Relaxed point defects in Cu2HgSnSe2S2 (C2)

Each is one defect in a periodic cell, named by the atoms that it adds and removes. Nearby atoms may have rearranged, and its site needn't be the most stable one. Unless it was free, the lattice is the bulk crystal's, which may come from another functional.

One interstitial Ni atom (Cu12Hg6NiS12Se12Sn6, charge +4, atomic moments summing to 1.8 μB), relaxed in r2SCAN:
49
Lattice="3.6998 -8.5722 5.1185 3.6998 8.5722 5.1185 -5.1469 0 10.2438" pbc="T T T"
S 0.773 1.392 2.063
Cu 1.266 -2.879 3.693
Cu 1.189 2.966 3.759
Se -0.466 -1.398 4.539
Hg 3.671 -5.763 5.121
Hg 3.656 -0.038 5.075
Hg 3.722 5.727 5.309
Se 1.571 -4.252 5.694
Se 1.566 1.474 5.691
Cu -0.162 -0.012 6.532
S 4.37 -1.448 7.148
S -1.878 1.365 7.139
S 4.411 4.179 7.186
Sn 2.395 -2.82 7.653
Sn 2.372 2.868 7.689
S 0.366 -1.505 8.173
S 0.39 4.238 8.207
Cu 4.913 -0.009 8.825
Cu -1.322 2.854 8.774
Cu -1.314 -2.874 8.85
Se 3.132 -4.22 9.681
Se -3.054 -1.406 9.672
Se 3.201 1.492 9.694
Hg 1.055 -5.83 10.231
Hg 1.319 -0.274 10.16
Hg 1.129 5.641 10.233
Se -0.886 1.454 10.724
Se -0.987 -4.251 10.831
Se 5.249 -1.412 10.79
Cu -2.668 0 11.611
Cu 3.526 -2.884 11.668
Cu 3.548 2.849 11.705
Ni -2.371 2.454 12.19
S 1.832 -1.495 12.318
S 1.86 4.244 12.303
Sn -0.176 -8.528 12.83
Sn -0.185 -2.834 12.804
Sn 6.088 -0.001 12.788
Sn -0.011 2.812 12.892
S -2.175 -1.486 13.313
S 4.082 1.329 13.313
S -2.228 4.298 13.315
Cu 2.389 -0.054 13.99
Se 0.648 -4.235 14.79
Se 0.718 1.422 14.91
Se 2.728 -1.411 15.976
Cu 0.94 -2.807 16.807
Cu 1.009 2.839 16.869
S 1.506 1.349 18.502

One interstitial Ni atom (Cu12Hg6NiS12Se12Sn6), loosely relaxed in r2SCAN:
49
Lattice="3.6998 -8.5722 5.1185 3.6998 8.5722 5.1185 -5.1469 0 10.2438" pbc="T T T"
S 0.916 1.331 2.135
Cu 1.235 -2.814 3.661
Cu 1.312 2.879 3.742
Se -0.497 -1.33 4.485
Hg 3.41 -5.665 5.063
Hg 3.693 5.726 5.153
Se 1.447 -4.16 5.703
Se 1.611 1.483 5.712
Cu -0.155 -0.012 6.496
S 4.416 -1.487 7.139
S -1.839 1.383 7.129
S 4.429 4.256 7.155
Sn 2.451 -8.442 7.605
Sn 2.429 -2.818 7.662
Sn 2.422 2.928 7.67
S 0.408 -1.483 8.143
S 0.414 4.228 8.191
Cu -1.262 -2.878 8.808
Cu 4.924 -0.019 8.797
Cu -1.287 2.796 8.802
Se -3.012 -1.398 9.625
Se 3.232 -4.228 9.652
Se 3.21 1.498 9.651
Hg 1.109 -5.777 10.205
Hg 1.267 -0.249 10.198
Hg 1.099 5.723 10.201
Ni -3.153 2.137 10.713
Se -0.97 -4.222 10.814
Se 5.272 -1.362 10.807
Se -0.865 1.475 10.824
Cu -2.635 -0.158 11.64
Cu 3.54 -2.88 11.676
Cu 3.465 2.833 11.67
S 1.863 -1.484 12.332
S 1.832 4.282 12.26
Sn -0.173 -8.448 12.844
Sn -0.14 2.95 12.815
Sn -0.116 -2.898 12.857
S -2.125 -1.53 13.337
S 4.088 1.384 13.29
S -2.135 4.267 13.373
Cu 2.421 -0.009 13.974
Se 0.668 1.492 14.767
Se 0.799 -4.26 14.885
Hg -1.437 -0.047 15.332
Se 2.733 -1.332 15.99
Cu 0.962 2.87 16.738
Cu 1.023 -2.835 16.855
S 1.441 1.36 18.349

One interstitial Ni atom (Cu12Hg6NiS12Se12Sn6, charge +1, atomic moments summing to 1 μB), loosely relaxed in r2SCAN:
49
Lattice="3.6998 -8.5722 5.1185 3.6998 8.5722 5.1185 -5.1469 0 10.2438" pbc="T T T"
S 0.887 1.395 2.087
Cu 1.214 -2.814 3.659
Cu 1.323 2.881 3.739
Se -0.481 -1.3 4.478
Hg 3.368 -5.653 4.939
Hg 3.704 5.718 5.164
Se 1.46 -4.159 5.701
Se 1.6 1.48 5.707
Cu -0.162 -0.002 6.509
S 4.414 -1.481 7.136
S -1.845 1.395 7.157
S 4.41 4.238 7.167
Sn 2.43 -8.452 7.599
Sn 2.435 -2.811 7.673
Sn 2.413 2.899 7.675
S 0.402 -1.49 8.144
S 0.412 4.206 8.213
Cu -1.277 -2.876 8.815
Cu 4.915 -0.036 8.816
Cu -1.295 2.813 8.859
Se 3.237 -4.233 9.654
Se -3.012 -1.377 9.651
Se 3.214 1.487 9.673
Hg 1.123 -5.775 10.215
Hg 1.315 -0.295 10.191
Hg 1.128 5.715 10.197
Ni -3.124 2.161 10.61
Se -0.984 -4.245 10.811
Se 5.261 -1.381 10.817
Se -0.824 1.437 10.856
Cu 3.54 -2.904 11.685
Cu -2.618 -0.076 11.669
Cu 3.487 2.839 11.683
S 1.84 4.281 12.263
S 1.851 -1.522 12.361
Sn -0.16 -8.475 12.827
Sn -0.163 -2.882 12.808
Sn -0.129 2.957 12.839
S -2.148 -1.526 13.333
S 4.099 1.385 13.296
S -2.13 4.269 13.366
Cu 2.427 -0.007 13.962
Se 0.67 1.479 14.766
Se 0.772 -4.204 14.883
Hg -1.445 -0.044 15.342
Se 2.752 -1.34 15.972
Cu 0.949 2.855 16.746
Cu 1.044 -2.803 16.868
S 1.443 1.326 18.345

One interstitial Ni atom (Cu12Hg6NiS12Se12Sn6, charge +3, atomic moments summing to 0.9 μB), relaxed in r2SCAN:
49
Lattice="3.6998 -8.5722 5.1185 3.6998 8.5722 5.1185 -5.1469 0 10.2438" pbc="T T T"
S 0.769 1.39 2.063
Cu 1.252 -2.854 3.685
Cu 1.188 2.96 3.756
Se -0.488 -1.391 4.54
Hg 3.661 -5.772 5.113
Hg 3.659 -0.032 5.074
Hg 3.721 5.715 5.32
Se 1.572 -4.249 5.682
Se 1.57 1.484 5.7
Cu -0.166 -0.006 6.522
S 4.37 -1.447 7.142
S -1.877 1.363 7.147
S 4.426 4.175 7.197
Sn 2.394 -2.824 7.643
Sn 2.383 2.872 7.687
S 0.372 -1.498 8.163
S 0.391 4.228 8.2
Cu -1.306 -2.866 8.848
Cu 4.91 -0.012 8.823
Cu -1.332 2.858 8.778
Se 3.128 -4.225 9.672
Se -3.057 -1.404 9.67
Se 3.199 1.495 9.693
Hg 1.052 -5.835 10.236
Hg 1.316 -0.284 10.17
Hg 1.124 5.616 10.233
Se -0.882 1.457 10.725
Se -0.986 -4.24 10.836
Se 5.252 -1.409 10.792
Cu -2.664 0.001 11.61
Cu 3.529 -2.886 11.664
Cu 3.551 2.85 11.701
Ni -2.365 2.443 12.205
S 1.839 -1.497 12.329
S 1.86 4.242 12.308
Sn -0.173 -8.541 12.819
Sn -0.182 -2.831 12.81
Sn 6.078 0.004 12.798
Sn -0.017 2.823 12.912
S -2.178 -1.484 13.313
S 4.074 1.338 13.306
S -2.228 4.303 13.316
Cu 2.402 -0.049 13.993
Se 0.641 -4.231 14.795
Se 0.718 1.425 14.901
Se 2.74 -1.417 15.972
Cu 0.934 -2.812 16.807
Cu 1.023 2.837 16.868
S 1.513 1.335 18.494
